Relaxed point defects in Bi3Ga5O12 (Ia-3d)

Each is one defect in a periodic cell, named by the atoms that it adds and removes. Nearby atoms may have rearranged, and its site needn't be the most stable one. Unless it was free, the lattice is the bulk crystal's, which may come from another functional.

One interstitial H atom (Bi12Ga20HO48, charge +1), loosely relaxed in r2SCAN:
81
Lattice="6.267 6.267 -6.267 6.267 6.267 6.267 6.267 -6.267 -6.267" pbc="T T T"
O 12.117 0.645 -10.699
Ga 10.951 -0.029 -9.426
Ga 9.412 3.106 -9.404
O 13.831 2.503 -9.01
O 9.775 1.248 -8.746
Ga 12.541 3.119 -7.827
O 8.753 3.508 -7.553
O 8.144 -0.374 -6.918
O 6.898 -4.438 -6.671
O 13.156 4.439 -6.66
O 11.889 1.855 -6.629
Ga 9.429 -1.556 -6.261
Ga 6.276 -0.017 -6.265
Bi 9.393 1.563 -6.28
Ga 9.38 4.716 -6.294
Ga 18.783 6.254 -6.258
Bi 15.663 4.696 -6.229
O 6.924 1.837 -5.87
O 10.722 -0.371 -5.604
O 8.102 5.88 -5.632
O 14.384 6.636 -5.622
O 8.763 -2.727 -4.985
O 14.947 2.581 -4.97
O 10.029 3.564 -4.976
Bi 6.257 -3.139 -4.701
H 13.928 1.431 -4.693
Ga 6.248 3.118 -4.704
Bi 12.328 3.378 -4.7
O 13.217 0.71 -4.463
O 6.655 -0.668 -4.414
O 12.1 5.64 -4.428
O 9.027 1.273 -3.77
O 16.031 4.954 -3.817
O 9.777 7.548 -3.779
O 4.96 2.47 -3.527
O 7.531 3.776 -3.527
O 13.813 8.734 -3.527
Bi 7.826 6.265 -3.154
Bi 4.711 -0.002 -3.143
Ga 7.819 0.006 -3.144
Bi 10.891 -0.009 -3.095
Ga 9.363 3.135 -3.114
Ga 15.634 3.106 -3.135
Ga 10.945 6.283 -3.107
Bi 14.1 6.278 -3.117
O 11.227 2.501 -2.752
O 13.792 3.789 -2.771
O 4.994 -2.511 -2.749
O 9.06 -1.236 -2.497
O 9.773 4.989 -2.475
O 2.75 1.257 -2.43
O 6.647 0.666 -1.87
O 5.863 5.606 -1.875
O 12.151 6.913 -1.849
Bi 6.237 3.148 -1.574
Ga 12.533 3.122 -1.575
Bi 12.522 9.382 -1.567
O 8.727 2.747 -1.275
O 3.772 3.527 -1.291
O 10.068 9.026 -1.298
O 4.407 -0.378 -0.662
O 10.64 0.345 -0.683
O 8.131 6.646 -0.711
O 11.89 4.406 -0.392
Ga 6.272 6.271 -0.058
Ga 9.441 7.809 -0.065
Ga 6.263 0.039 -0.029
Bi 3.122 1.578 -0.001
Ga 9.383 1.561 -0.007
Bi 9.397 4.686 -0.003
O 5.616 1.868 0.382
O 6.914 4.442 0.39
O 11.849 10.67 0.392
O 10.691 6.635 0.633
O 10.057 2.722 1.274
Ga 6.273 3.147 1.564
O 9.03 4.947 2.505
O 4.991 3.794 2.75
Ga 3.141 3.135 3.117
Ga 7.885 6.176 3.257
O 6.624 5.578 4.429

One interstitial H atom (Bi12Ga20HO48, charge -1), loosely relaxed in r2SCAN:
81
Lattice="6.267 6.267 -6.267 6.267 6.267 6.267 6.267 -6.267 -6.267" pbc="T T T"
O 12.165 0.569 -10.806
Ga 9.431 -3.088 -9.402
Ga 11.037 0.193 -9.322
O 13.93 2.552 -9.024
H 11.888 1.604 -8.825
O 9.606 1.283 -8.699
Ga 12.452 2.974 -7.916
O 8.73 3.537 -7.531
O 8.105 -0.394 -6.917
O 6.925 -4.409 -6.674
O 13.131 4.336 -6.717
O 11.847 1.858 -6.505
Ga 9.393 -1.566 -6.278
Ga 9.417 4.706 -6.267
Bi 15.677 4.702 -6.289
Ga 12.522 -0.009 -6.244
Bi 9.359 1.571 -6.24
O 6.905 1.842 -5.874
O 14.381 6.633 -5.657
O 10.659 -0.389 -5.605
O 8.142 5.886 -5.629
O 8.753 -2.747 -5.007
O 15.053 2.774 -4.985
O 10.058 3.534 -4.978
Bi 12.528 3.168 -4.75
Bi 6.244 -3.221 -4.688
Ga 6.272 3.158 -4.715
O 12.107 5.599 -4.466
O 6.658 -0.662 -4.418
O 12.937 0.653 -4.41
O 9.004 1.297 -3.775
O 9.805 7.548 -3.803
O 16.109 5.084 -3.73
O 4.998 2.536 -3.526
O 7.554 3.813 -3.539
O 13.801 8.762 -3.547
Ga 10.976 6.264 -3.156
Bi 4.722 -0.05 -3.117
Ga 7.84 -0.014 -3.14
Bi 10.978 0.034 -3.132
Ga 9.4 3.159 -3.127
Bi 14.138 6.238 -3.135
Bi 7.824 6.323 -3.138
O 4.928 -2.365 -2.74
O 11.25 2.501 -2.741
O 13.858 3.812 -2.715
O 9.058 -1.25 -2.483
O 2.751 1.306 -2.48
O 9.772 5.014 -2.477
O 6.654 0.618 -1.866
O 5.881 5.541 -1.812
O 12.133 6.905 -1.849
Ga 12.552 3.147 -1.58
Bi 6.241 3.186 -1.585
Bi 12.522 9.365 -1.58
O 8.761 2.76 -1.282
O 3.812 3.527 -1.278
O 10.089 9.017 -1.28
O 4.406 -0.376 -0.679
O 10.674 0.388 -0.693
O 8.113 6.675 -0.643
O 11.873 4.387 -0.369
Ga 6.264 -0.033 -0.034
Bi 3.143 1.57 -0.016
Ga 9.399 1.563 -0.015
Bi 9.391 4.707 0.004
Ga 12.524 6.242 0.001
Ga 9.411 7.846 -0.003
O 11.881 10.656 0.33
O 5.611 1.844 0.371
O 6.921 4.417 0.396
O 10.674 6.642 0.633
O 10.05 2.71 1.303
Ga 6.257 3.124 1.548
O 8.996 4.996 2.466
O 4.991 3.793 2.735
Ga 3.167 3.157 3.113
Ga 9.366 3.155 3.144
Ga 7.848 6.293 3.133
O 6.662 5.617 4.397
Ga 6.285 6.243 6.218

One interstitial H atom (Bi24Ga40HO96, atomic moments summing to 0.7 μB), relaxed in r2SCAN:
161
Lattice="0 0 -12.5339 0 12.5339 0 12.5339 0 0" pbc="T T T"
Ga 9.403 1.564 -12.53
Bi 9.397 4.698 -12.53
Ga 0.002 6.264 -12.531
O 6.919 4.415 -12.15
O 11.879 10.666 -12.163
O 5.614 1.854 -12.148
O 0.655 8.116 -12.145
O 8.119 0.386 -11.879
O 4.414 5.881 -11.881
O 10.681 6.65 -11.882
O 1.859 12.143 -11.886
O 2.483 3.524 -11.258
O 8.747 9.012 -11.253
O 3.788 9.785 -11.254
O 10.059 2.742 -11.245
Bi 0.009 3.133 -10.969
Ga 6.266 3.135 -10.971
Ga 0 9.401 -10.969
Bi 6.267 9.398 -10.969
O 12.149 0.607 -10.719
O 0.39 5.605 -10.681
O 6.654 6.924 -10.683
O 5.868 11.879 -10.686
O 3.519 1.282 -10.057
O 9.005 4.989 -10.057
O 2.744 7.55 -10.055
O 9.784 11.251 -10.052
O 7.54 2.486 -9.788
O 4.99 3.791 -9.787
O 11.255 8.755 -9.787
O 1.28 10.061 -9.791
Bi 1.567 0.001 -9.408
Ga 4.694 0.001 -9.402
Ga 3.147 3.143 -9.402
Ga 9.391 3.141 -9.4
Ga 1.568 6.266 -9.401
Bi 4.7 6.278 -9.398
Ga 7.83 6.27 -9.4
Bi 10.969 6.263 -9.395
Ga 3.13 9.403 -9.402
Ga 9.4 9.399 -9.4
Bi 7.823 12.524 -9.403
Ga 10.972 12.527 -9.405
O 1.318 2.523 -9.014
O 11.244 3.836 -9.006
O 4.983 8.753 -9.014
O 7.545 10.05 -9.014
O 9.731 1.261 -8.76
O 3.506 11.26 -8.752
O 2.761 4.999 -8.746
O 9.01 7.548 -8.745
H 11.738 1.587 -8.649
O 5.874 0.651 -8.119
O 6.652 5.613 -8.119
O 0.387 6.913 -8.121
O 12.141 11.837 -8.112
Ga 0.003 3.138 -7.838
Bi 6.264 3.136 -7.835
Ga 6.265 9.4 -7.833
Bi 12.529 9.404 -7.835
O 3.799 2.749 -7.543
O 8.748 3.517 -7.544
O 2.48 9.017 -7.548
O 10.048 9.784 -7.546
O 1.845 0.391 -6.924
O 10.679 5.884 -6.913
O 4.415 6.656 -6.918
O 8.114 12.145 -6.912
O 0.652 4.415 -6.651
O 6.917 8.12 -6.653
O 5.607 10.679 -6.654
O 11.893 1.873 -6.596
Ga 3.13 1.569 -6.27
Bi 3.133 4.701 -6.267
Ga 9.4 4.701 -6.266
Ga -0.001 6.268 -6.266
Ga 6.267 6.267 -6.266
Ga 3.132 7.835 -6.267
Bi 9.401 7.834 -6.268
Bi 3.13 10.967 -6.263
Ga 9.399 10.965 -6.267
Ga -0.001 12.528 -6.259
Ga 6.26 12.53 -6.266
Bi 9.366 1.565 -6.232
O 6.924 1.85 -5.875
O 5.615 4.414 -5.879
O 11.878 8.12 -5.878
O 0.656 10.679 -5.873
O 4.409 0.388 -5.615
O 8.118 5.88 -5.614
O 1.853 6.654 -5.614
O 10.677 12.149 -5.615
O 2.478 2.747 -4.985
O 10.045 3.521 -4.98
O 3.786 9.016 -4.987
O 8.746 9.787 -4.985
Bi 0.002 3.141 -4.691
Ga 6.266 3.136 -4.699
Ga -0.001 9.398 -4.698
Bi 6.267 9.4 -4.7
O 0.388 0.647 -4.407
O 12.147 5.618 -4.412
O 5.88 6.922 -4.414
O 6.651 11.881 -4.413
O 9.007 1.283 -3.791
O 3.521 4.986 -3.786
O 9.786 7.546 -3.784
O 2.75 11.252 -3.785
O 4.987 2.48 -3.521
O 7.547 3.786 -3.518
O 1.282 8.744 -3.521
O 11.253 10.053 -3.519
Bi 4.703 -0.001 -3.132
Ga 3.135 3.133 -3.133
Ga 9.4 3.137 -3.126
Bi 1.568 6.268 -3.133
Ga 4.701 6.266 -3.134
Bi 7.832 6.267 -3.134
Ga 10.967 6.267 -3.132
Ga 3.134 9.399 -3.133
Ga 9.399 9.4 -3.134
Ga 1.571 12.532 -3.133
Ga 7.832 12.531 -3.133
Bi 10.968 12.532 -3.132
O 11.252 2.481 -2.74
O 1.287 3.789 -2.733
O 7.547 8.745 -2.747
O 4.987 10.052 -2.747
O 2.748 1.279 -2.48
O 9.788 4.988 -2.474
O 3.522 7.547 -2.481
O 9.012 11.253 -2.481
O 6.655 0.653 -1.853
O 5.88 5.614 -1.853
O 0.387 11.875 -1.857
O 12.147 6.913 -1.85
Ga 0.002 3.132 -1.562
Bi 6.267 3.134 -1.568
Ga 6.268 9.4 -1.567
Bi 12.531 9.388 -1.567
O 8.749 2.745 -1.276
O 3.793 3.52 -1.282
O 10.051 9.011 -1.282
O 2.48 9.785 -1.281
O 10.677 0.384 -0.664
O 1.855 5.881 -0.654
O 8.121 6.651 -0.651
O 4.416 12.147 -0.658
O 0.656 1.851 -0.385
O 11.886 4.406 -0.372
O 5.615 8.12 -0.387
O 6.92 10.681 -0.387
Ga 6.267 0 -0.002
Bi 3.133 1.567 0.001
Ga 3.136 4.701 -0.005
Ga 6.266 6.268 0
Bi 3.134 7.834 -0.001
Ga 9.401 7.832 0.001
Ga 3.139 10.965 -0.002
Bi 9.4 10.964 0.001
Ga 0.002 12.523 -0.014

One interstitial Li atom (Bi12Ga20LiO48, charge +1), loosely relaxed in r2SCAN:
81
Lattice="6.267 6.267 -6.267 6.267 6.267 6.267 6.267 -6.267 -6.267" pbc="T T T"
Ga 12.513 0.022 -12.491
O 12.086 0.53 -10.611
Li 11.067 1.963 -10.035
Ga 10.957 -0.257 -9.318
O 13.848 2.516 -9.03
O 9.851 1.208 -8.817
Ga 12.533 3.13 -7.855
O 8.73 3.538 -7.548
O 8.143 -0.366 -6.948
O 11.904 1.834 -6.677
O 13.167 4.409 -6.668
O 6.927 -4.385 -6.614
Ga 9.452 -1.53 -6.325
Bi 9.437 1.579 -6.273
Ga 9.385 4.706 -6.256
Bi 15.656 4.697 -6.269
Ga 12.524 6.25 -6.267
O 6.929 1.872 -5.894
O 10.703 -0.367 -5.621
O 8.121 5.904 -5.599
O 14.369 6.633 -5.618
O 8.793 -2.664 -4.987
O 14.987 2.713 -4.991
O 10.045 3.521 -4.996
Bi 6.599 -2.828 -4.797
Ga 6.267 3.133 -4.699
Bi 12.545 3.132 -4.711
O 6.726 -0.609 -4.446
O 12.912 0.667 -4.396
O 12.14 5.61 -4.419
O 9.02 1.297 -3.802
O 16.004 4.897 -3.804
O 9.79 7.562 -3.802
O 4.989 2.444 -3.528
O 7.541 3.799 -3.523
O 13.787 8.735 -3.492
Bi 4.689 0.053 -3.162
Bi 14.092 6.287 -3.152
Ga 7.864 0.032 -3.102
Bi 10.976 0.025 -3.114
Ga 9.399 3.147 -3.147
Bi 7.825 6.272 -3.149
Ga 10.962 6.27 -3.144
Ga 9.441 9.399 -3.099
O 4.964 -2.59 -2.806
O 13.803 3.748 -2.755
O 11.237 2.471 -2.739
O 9.017 -1.274 -2.458
O 2.779 1.263 -2.463
O 9.785 4.991 -2.489
O 6.646 0.644 -1.853
O 12.143 6.945 -1.875
O 5.923 5.526 -1.796
Bi 6.31 3.113 -1.554
Ga 12.524 3.111 -1.578
Bi 12.498 9.419 -1.537
O 8.734 2.747 -1.296
O 3.802 3.525 -1.305
O 10.07 9.002 -1.266
O 4.394 -0.376 -0.657
O 10.667 0.397 -0.629
O 8.131 6.632 -0.638
O 11.954 4.448 -0.4
Ga 12.542 6.328 -0.051
Bi 3.182 1.544 0.003
Ga 9.36 1.564 -0.006
Bi 9.385 4.689 -0.004
Ga 6.292 6.259 0.029
Ga 9.404 7.82 0.006
O 5.608 1.843 0.398
O 6.955 4.396 0.416
O 11.869 10.678 0.392
O 10.703 6.654 0.66
O 9.933 2.751 1.295
Ga 6.255 3.127 1.578
O 8.986 5.04 2.473
O 4.984 3.8 2.749
Ga 9.264 3.248 3.147
Ga 9.375 9.359 3.127
Ga 7.812 6.298 3.161
O 6.643 5.654 4.445

One interstitial Li atom (Bi12Ga20LiO48, charge -1), loosely relaxed in r2SCAN:
81
Lattice="6.267 6.267 -6.267 6.267 6.267 6.267 6.267 -6.267 -6.267" pbc="T T T"
O 12.101 0.536 -10.627
Li 11.376 2.211 -10.239
Ga 10.942 -0.163 -9.361
O 13.933 2.395 -8.898
O 9.882 1.292 -8.843
Ga 12.549 3.116 -7.906
O 8.73 3.57 -7.56
O 8.121 -0.14 -7.077
O 6.879 -4.424 -6.701
O 11.894 1.822 -6.699
O 13.166 4.377 -6.668
Ga 9.193 -1.6 -6.308
Ga 12.492 -0.041 -6.252
Bi 9.467 1.55 -6.289
Ga 12.528 6.218 -6.27
Ga 6.251 -6.223 -6.223
Ga 9.374 4.712 -6.24
Bi 15.661 4.693 -6.246
O 6.906 1.916 -5.86
O 10.578 -0.391 -5.672
O 8.101 5.887 -5.578
O 14.359 6.623 -5.643
Bi 6.97 -2.644 -5.124
O 14.958 2.719 -4.979
O 10.042 3.559 -4.962
O 9.322 -2.905 -4.825
Bi 12.521 3.138 -4.731
Ga 6.224 3.152 -4.675
O 6.666 -0.447 -4.442
O 12.863 0.611 -4.406
O 12.152 5.549 -4.416
O 9.018 1.289 -3.793
O 15.999 4.925 -3.792
O 9.812 7.431 -3.727
O 4.951 2.475 -3.517
O 7.505 3.764 -3.488
O 13.806 8.733 -3.502
Bi 4.688 -0.051 -3.138
Bi 10.949 -0.016 -3.127
Ga 7.845 0.058 -3.082
Ga 9.367 3.125 -3.142
Ga 15.62 3.094 -3.116
Ga 10.974 6.153 -3.116
Bi 7.827 6.332 -3.129
Bi 14.089 6.341 -3.141
Ga 9.501 9.308 -2.991
O 11.212 2.445 -2.758
O 13.772 3.772 -2.771
O 4.941 -2.5 -2.74
O 8.975 -1.289 -2.464
O 2.752 1.255 -2.507
O 9.765 4.93 -2.451
O 12.121 6.959 -1.907
O 6.62 0.631 -1.831
O 5.861 5.529 -1.814
Ga 12.486 3.121 -1.61
Bi 6.246 3.162 -1.562
Bi 12.603 9.487 -1.51
O 8.707 2.722 -1.297
O 3.76 3.512 -1.293
O 10.105 8.99 -1.195
O 4.421 -0.416 -0.635
O 10.647 0.375 -0.635
O 8.094 6.603 -0.611
O 11.807 4.504 -0.5
Ga 12.5 6.416 -0.075
Bi 3.276 1.556 0.047
Ga 9.352 1.556 -0.015
Bi 9.441 4.667 -0.015
Ga 9.348 7.805 0.025
O 6.842 4.378 0.409
O 11.853 10.707 0.405
O 5.587 1.802 0.454
O 10.663 6.65 0.651
O 9.928 2.74 1.271
Ga 6.219 3.123 1.61
O 8.97 5.002 2.472
O 5.09 3.816 2.905
Ga 9.331 3.199 3.139
Ga 7.805 6.283 3.145
O 6.643 5.648 4.447

One interstitial Li atom (Bi12Ga20LiO48, atomic moments summing to 0.8 μB), loosely relaxed in r2SCAN:
81
Lattice="6.267 6.267 -6.267 6.267 6.267 6.267 6.267 -6.267 -6.267" pbc="T T T"
Ga 12.505 0.008 -12.495
O 12.081 0.516 -10.631
Li 11.192 2.064 -10.099
Ga 10.952 -0.217 -9.34
O 13.882 2.5 -9.009
O 9.877 1.26 -8.843
Ga 12.541 3.14 -7.89
O 8.718 3.542 -7.542
O 8.137 -0.343 -6.949
O 6.891 -4.448 -6.69
O 11.906 1.843 -6.694
O 13.169 4.404 -6.667
Ga 9.416 -1.548 -6.303
Bi 9.44 1.569 -6.277
Bi 15.655 4.69 -6.266
Ga 12.528 6.246 -6.26
Ga 9.377 4.709 -6.25
O 6.928 1.866 -5.882
O 10.685 -0.357 -5.632
O 8.112 5.896 -5.59
O 14.367 6.635 -5.608
Bi 6.745 -2.785 -4.993
O 14.975 2.711 -4.979
O 10.04 3.519 -4.996
O 9.051 -2.735 -4.908
Ga 6.251 3.123 -4.695
Bi 12.544 3.12 -4.723
O 6.682 -0.545 -4.424
O 12.908 0.66 -4.401
O 12.156 5.594 -4.407
O 9.02 1.288 -3.801
O 15.994 4.911 -3.793
O 9.807 7.527 -3.764
O 4.974 2.462 -3.52
O 7.527 3.78 -3.517
O 13.794 8.735 -3.492
Bi 14.092 6.291 -3.15
Bi 4.699 -0.022 -3.147
Ga 7.856 0.037 -3.092
Bi 10.972 0.016 -3.116
Ga 9.387 3.138 -3.149
Ga 10.971 6.234 -3.126
Bi 7.821 6.311 -3.146
Ga 9.475 9.376 -3.052
O 4.93 -2.512 -2.751
O 11.229 2.467 -2.756
O 13.792 3.765 -2.761
O 2.766 1.265 -2.461
O 9.755 4.981 -2.511
O 9.014 -1.269 -2.442
O 12.145 6.945 -1.874
O 6.646 0.64 -1.832
O 5.897 5.53 -1.807
Bi 6.286 3.132 -1.559
Ga 12.507 3.13 -1.586
Bi 12.536 9.43 -1.531
O 8.728 2.733 -1.302
O 3.79 3.523 -1.301
O 10.082 8.999 -1.231
O 4.4 -0.38 -0.628
O 10.647 0.379 -0.636
O 8.113 6.64 -0.648
O 11.781 4.483 -0.49
Bi 3.205 1.553 0.014
Ga 9.359 1.563 -0.006
Bi 9.418 4.672 -0.009
Ga 6.278 6.258 0.016
Ga 12.521 6.33 -0.047
Ga 9.382 7.812 0.019
O 5.595 1.833 0.421
O 6.896 4.394 0.41
O 11.859 10.674 0.394
O 10.683 6.652 0.667
O 9.923 2.759 1.282
Ga 6.246 3.129 1.592
O 8.975 5.03 2.478
O 5.033 3.801 2.822
Ga 9.29 3.231 3.149
Ga 9.371 9.357 3.136
Ga 7.81 6.296 3.164
O 6.64 5.628 4.439

One interstitial Al atom (AlBi12Ga20O48, charge +3), loosely relaxed in r2SCAN:
81
Lattice="6.267 6.267 -6.267 6.267 6.267 6.267 6.267 -6.267 -6.267" pbc="T T T"
O 11.951 0.888 -10.414
Ga 11.358 -0.859 -10.066
O 13.92 2.512 -9.026
O 11.331 3.259 -8.98
O 9.617 1.325 -8.698
Al 11.363 1.301 -8.688
O 11.928 -0.483 -8.303
Ga 12.77 3.257 -7.794
O 8.712 3.559 -7.517
O 11.943 1.743 -6.987
O 8.107 -0.403 -6.915
O 6.943 -4.384 -6.638
O 13.281 4.507 -6.634
Ga 9.45 -1.547 -6.321
Ga 9.4 4.745 -6.261
Bi 15.576 4.698 -6.336
Bi 9.266 1.607 -6.159
Ga 12.526 6.3 -6.217
O 6.969 1.818 -5.862
O 10.715 -0.376 -5.621
O 8.101 5.937 -5.601
O 14.401 6.674 -5.584
O 5.655 4.613 -5.411
O 8.819 -2.728 -4.999
O 14.958 2.72 -5.02
O 10.003 3.536 -4.974
Bi 6.372 -3.035 -4.717
Ga 6.373 3.029 -4.655
Bi 12.498 3.181 -4.627
O 6.656 -0.668 -4.395
O 12.907 0.647 -4.426
O 12.16 5.545 -4.419
O 8.987 1.295 -3.788
O 15.907 4.885 -3.809
O 9.841 7.534 -3.758
O 4.996 2.453 -3.532
O 7.565 3.768 -3.453
O 13.719 8.818 -3.457
Bi 10.969 0.003 -3.172
Bi 4.664 0.144 -3.19
Ga 15.587 3.074 -3.154
Ga 7.829 0.012 -3.116
Ga 9.411 3.148 -3.11
Bi 8.006 6.307 -3.097
Ga 11.062 6.268 -3.123
Bi 14.222 6.259 -3.099
O 11.25 2.495 -2.766
O 13.73 3.718 -2.798
O 9 -1.265 -2.456
O 2.747 1.257 -2.519
O 9.818 5.021 -2.494
O 6.677 0.717 -1.825
O 12.16 7.002 -1.822
Bi 12.516 9.353 -1.626
Bi 6.378 3.006 -1.533
Ga 12.496 3.126 -1.545
O 8.778 2.731 -1.254
O 3.736 3.483 -1.321
O 10.059 9.025 -1.27
O 4.449 -0.394 -0.662
O 8.113 6.64 -0.71
O 10.748 0.392 -0.587
O 11.857 4.43 -0.395
Bi 3.172 1.604 -0.001
Bi 9.42 4.669 0.039
Ga 6.29 6.247 0.018
Ga 12.525 6.251 -0.014
Ga 9.393 7.822 -0.011
Ga 9.451 1.558 0.059
O 5.62 1.868 0.413
O 6.93 4.426 0.357
O 10.694 6.684 0.695
O 9.974 2.816 1.309
Ga 6.245 3.188 1.552
O 9.054 5.001 2.511
O 5.002 3.808 2.78
Ga 3.183 3.155 3.125
Ga 7.818 6.247 3.114
Ga 9.305 3.179 3.159
O 6.637 5.605 4.397
Ga 6.345 6.326 6.158

One interstitial Al atom (AlBi12Ga20O48, charge +1), loosely relaxed in r2SCAN:
81
Lattice="6.267 6.267 -6.267 6.267 6.267 6.267 6.267 -6.267 -6.267" pbc="T T T"
O 12.003 0.6 -10.626
Al 11.264 2.178 -10.212
Ga 10.95 -0.308 -9.31
O 10.052 1.312 -9.015
O 13.914 2.45 -8.972
Ga 12.594 3.112 -7.857
O 8.7 3.567 -7.49
O 8.174 -0.244 -6.978
O 6.882 -4.431 -6.725
O 11.941 1.827 -6.666
O 13.178 4.393 -6.658
Ga 6.265 -6.233 -6.251
Ga 9.343 -1.578 -6.266
Ga 12.528 6.222 -6.262
Bi 9.406 1.561 -6.152
Ga 9.366 4.736 -6.203
Bi 15.664 4.687 -6.246
O 6.944 1.886 -5.827
O 10.646 -0.359 -5.609
O 14.356 6.621 -5.611
O 8.081 5.904 -5.536
Bi 6.931 -2.676 -5.152
O 14.947 2.711 -4.981
O 9.417 -2.885 -4.891
O 10.021 3.554 -4.943
Ga 6.247 3.141 -4.659
Bi 12.54 3.097 -4.732
O 6.636 -0.475 -4.418
O 12.898 0.639 -4.39
O 12.197 5.593 -4.366
O 9.001 1.288 -3.813
O 15.999 4.871 -3.807
O 9.813 7.451 -3.699
O 4.954 2.426 -3.528
O 7.515 3.773 -3.471
O 13.792 8.727 -3.47
Bi 4.7 0.096 -3.179
Bi 14.083 6.283 -3.152
Ga 7.842 0.033 -3.084
Bi 10.97 -0.023 -3.115
Ga 9.368 3.131 -3.127
Ga 15.6 3.087 -3.111
Ga 10.991 6.186 -3.085
Bi 7.89 6.312 -3.117
Ga 9.503 9.342 -3.026
O 4.934 -2.675 -2.771
O 11.189 2.451 -2.759
O 13.768 3.79 -2.756
O 8.997 -1.287 -2.479
O 2.762 1.266 -2.503
O 9.747 4.97 -2.441
O 12.169 6.941 -1.871
O 6.638 0.646 -1.828
O 5.894 5.502 -1.784
Ga 12.468 3.113 -1.625
Bi 6.294 3.147 -1.524
Bi 12.548 9.46 -1.486
O 8.702 2.738 -1.286
O 3.759 3.52 -1.3
O 10.098 8.996 -1.21
O 4.431 -0.431 -0.612
O 10.65 0.374 -0.633
O 8.128 6.594 -0.63
O 11.809 4.492 -0.494
Ga 9.324 1.529 -0.051
Bi 3.294 1.565 0.031
Bi 9.43 4.708 -0.012
Ga 6.255 6.24 0.036
Ga 12.53 6.384 -0.048
Ga 9.36 7.819 0.022
O 6.876 4.379 0.426
O 11.861 10.713 0.446
O 5.602 1.807 0.459
O 10.671 6.661 0.658
O 9.934 2.694 1.278
Ga 6.219 3.131 1.622
O 8.974 5.016 2.477
O 5.1 3.823 2.925
Ga 9.18 3.299 3.242
Ga 7.81 6.29 3.168
O 6.654 5.626 4.455

One interstitial Al atom (AlBi12Ga20O48, charge +2, atomic moments summing to 0.8 μB), loosely relaxed in r2SCAN:
81
Lattice="6.267 6.267 -6.267 6.267 6.267 6.267 6.267 -6.267 -6.267" pbc="T T T"
O 11.939 0.828 -10.364
Ga 11.451 -0.989 -9.949
O 13.908 2.509 -9.017
O 11.323 3.267 -8.984
O 9.602 1.35 -8.672
Al 11.35 1.318 -8.651
O 11.935 -0.349 -8.116
Ga 12.767 3.293 -7.796
O 8.708 3.579 -7.513
O 8.114 -0.4 -6.908
O 11.918 1.845 -6.921
O 6.924 -4.411 -6.631
O 13.281 4.537 -6.633
Ga 9.451 -1.545 -6.309
Bi 15.627 4.715 -6.314
Bi 9.244 1.615 -6.154
Ga 9.4 4.745 -6.245
O 6.944 1.832 -5.845
O 10.691 -0.365 -5.577
O 8.089 5.924 -5.58
O 14.399 6.692 -5.574
O 8.812 -2.741 -5.007
O 14.981 2.727 -5.025
O 10.046 3.536 -4.978
Bi 6.339 -3.069 -4.722
Ga 6.326 3.095 -4.658
Bi 12.502 3.191 -4.648
O 6.658 -0.675 -4.4
O 12.908 0.665 -4.438
O 12.159 5.568 -4.417
O 9.016 1.269 -3.785
O 15.924 4.902 -3.816
O 9.823 7.526 -3.763
O 4.973 2.345 -3.561
O 7.648 3.694 -3.495
O 13.73 8.812 -3.484
Bi 10.962 -0.018 -3.192
Bi 4.674 0.119 -3.196
Ga 15.597 3.073 -3.159
Ga 7.829 0.009 -3.121
Ga 9.444 3.129 -3.108
Bi 7.982 6.292 -3.097
Ga 11.053 6.27 -3.116
Bi 14.227 6.266 -3.116
O 11.267 2.489 -2.773
O 13.747 3.718 -2.788
O 9.003 -1.272 -2.475
O 2.745 1.253 -2.511
O 9.822 5.014 -2.485
O 6.668 0.723 -1.841
O 12.157 6.986 -1.816
Bi 6.365 3.04 -1.572
Bi 12.509 9.369 -1.609
Ga 12.511 3.114 -1.548
O 8.785 2.734 -1.255
O 3.753 3.494 -1.323
O 10.07 9.028 -1.279
O 8.124 6.653 -0.693
O 4.442 -0.384 -0.643
O 10.732 0.408 -0.597
O 11.871 4.414 -0.393
Ga 6.262 0.051 0.046
Bi 3.171 1.596 -0.002
Bi 9.405 4.68 0.029
Ga 12.529 6.249 -0.015
Ga 6.274 6.272 0.014
Ga 9.409 7.828 -0.017
Ga 9.447 1.571 0.061
O 6.922 4.432 0.346
O 5.606 1.881 0.389
O 11.876 10.816 0.611
O 10.691 6.66 0.677
O 10 2.815 1.312
Ga 6.252 3.184 1.539
O 9.025 4.997 2.482
O 4.995 3.8 2.761
Ga 3.175 3.147 3.119
Ga 7.816 6.257 3.101
Ga 9.289 3.189 3.154
O 6.649 5.604 4.381
Ga 6.325 6.29 6.153
